Relaxed crystal structures

HfTaSnB3 (Cmcm), relaxed in r2SCAN:
{"group": "Cmcm", "cell": {"a": 3.354, "b": 30.042, "c": 3.103}, "sites": [["Hf", "4c", 0, 0.0461, 0.25], ["Ta", "4c", 0, 0.8657, 0.25], ["B", "4c", 0, 0.4853, 0.25], ["B", "4c", 0, 0.4225, 0.25], ["B", "4c", 0, 0.6074, 0.25], ["Sn", "4c", 0, 0.7044, 0.25]]}

HfTaGaB3 (Cmcm), relaxed in r2SCAN:
{"group": "Cmcm", "cell": {"a": 3.415, "b": 25.344, "c": 3.107}, "sites": [["Hf", "4c", 0, 0.0544, 0.25], ["Ta", "4c", 0, 0.8412, 0.25], ["B", "4c", 0, 0.4827, 0.25], ["B", "4c", 0, 0.4084, 0.25], ["B", "4c", 0, 0.6265, 0.25], ["Ga", "4c", 0, 0.7228, 0.25]]}
